Relaxed crystal structures

Lu2BeO4 (Pnma), relaxed in r2SCAN:
{"group": "Pnma", "cell": {"a": 10.802, "b": 6.428, "c": 4.84}, "sites": [["Lu", "4a", 0, 0, 0], ["Lu", "4c", 0.2774, 0.25, 0.9881], ["Be", "4c", 0.0958, 0.25, 0.4258], ["O", "4c", 0.0909, 0.25, 0.7558], ["O", "4c", 0.4487, 0.25, 0.2209], ["O", "8d", 0.1635, 0.0425, 0.273]]}

MgSc2O4 (P4122), relaxed in HSEsol:
{"group": "P4_122", "cell": {"a": 6.106, "c": 8.632}, "sites": [["Mg", "4a", 0, 0.2397, 0], ["Sc", "4b", 0.5, 0.2393, 0], ["Sc", "4c", 0.2506, 0.2506, 0.375], ["O", "8d", 0.9879, 0.2506, 0.2419], ["O", "8d", 0.5187, 0.2511, 0.242]]}
